Relaxed surfaces of TiB2 (P6/mmm)

Miller indices refer to the conventional cell with roughly a = 3.0 Å, c = 3.2 Å. A slab's termination, or an adsorbate's site, needn't be the most stable one. Unless it was free, the lattice is the bulk crystal's, which may come from another functional.

A (10-11) slab (10 B and 5 Ti atoms), relaxed in RPBE:
15
Lattice="3.049 0 0 1.5245 4.1853 0 0 0 23.5776" pbc="T T F"
B 1.525 0.797 7.44
Ti 3.049 2.489 7.724
B 3.049 0.165 7.914
B 1.525 3.223 9.368
Ti 1.525 0.843 9.768
B 3.049 2.664 10.062
B 3.049 1.562 11.453
Ti 1.525 3.373 11.789
B 1.525 0.998 12.125
B 3.049 4.081 13.515
Ti 3.049 1.717 13.809
B 1.525 3.522 14.21
B 1.525 2.395 15.664
Ti 1.525 0.071 15.853
B 3.049 1.763 16.138

A (10-11) slab with H added as an adsorbate (30 B, 1 H and 15 Ti atoms), relaxed in RPBE with the first 24 atoms held:
46
Lattice="4.5735 4.1853 0 -4.5735 4.1853 0 0 0 23.5776" pbc="T T F"
B -3.049 4.982 6.19
B 0 4.982 6.19
B 3.049 4.982 6.19
Ti 0 2.489 6.474
Ti -1.525 6.674 6.474
Ti 1.525 6.674 6.474
B 0 0.165 6.664
B -1.525 4.35 6.664
B 1.525 4.35 6.664
B -1.525 3.223 8.118
B 1.525 3.223 8.118
B 0 7.409 8.118
Ti -3.049 5.028 8.518
Ti 0 5.028 8.518
Ti 3.049 5.028 8.518
B 0 2.664 8.812
B -1.525 6.849 8.812
B 1.525 6.849 8.812
B 0 1.562 10.203
B -1.525 5.747 10.203
B 1.525 5.747 10.203
Ti -1.525 3.373 10.539
Ti 1.525 3.373 10.539
Ti 0 7.558 10.539
B -3.049 5.185 10.871
B 0.001 5.186 10.876
B 3.048 5.186 10.876
B -3.049 4.086 12.258
B -0.001 4.083 12.266
B 3.05 4.083 12.266
Ti 0.003 1.721 12.562
Ti -1.528 5.906 12.562
Ti 1.524 5.894 12.586
B -1.532 3.522 12.949
B 0.008 7.707 12.949
B 1.525 3.522 12.962
B -1.513 2.431 14.404
B 1.525 2.413 14.416
B -0.012 6.616 14.404
Ti -3.049 4.283 14.596
Ti -0.03 4.255 14.579
Ti 3.079 4.255 14.579
B -0.002 1.789 14.901
B -1.522 5.974 14.901
B 1.525 6.037 14.922
H 1.524 5.131 15.822
